Relaxed crystal structures

La2SnO2 (I4/mmm), relaxed in r2SCAN:
{"group": "I4/mmm", "cell": {"a": 4.011, "c": 14.88}, "sites": [["La", "4e", 0, 0, 0.3334], ["Sn", "2a", 0, 0, 0], ["O", "4d", 0, 0.5, 0.25]]}

Sr5Sn3 (P63/mcm), relaxed in r2SCAN:
{"group": "P6_3/mcm", "cell": {"a": 9.926, "c": 7.279}, "sites": [["Sr", "4d", "1/3", "2/3", 0], ["Sr", "6g", 0.2755, 0, 0.25], ["Sn", "6g", 0.617, 0, 0.25]]}

La2CuBi4 (P-4m2), relaxed in r2SCAN:
{"group": "P-4m2", "cell": {"a": 4.593, "c": 9.977}, "sites": [["La", "2g", 0, 0.5, 0.2306], ["Cu", "1a", 0, 0, 0], ["Bi", "1c", 0.5, 0.5, 0.5], ["Bi", "1d", 0, 0, 0.5], ["Bi", "2g", 0, 0.5, 0.8615]]}
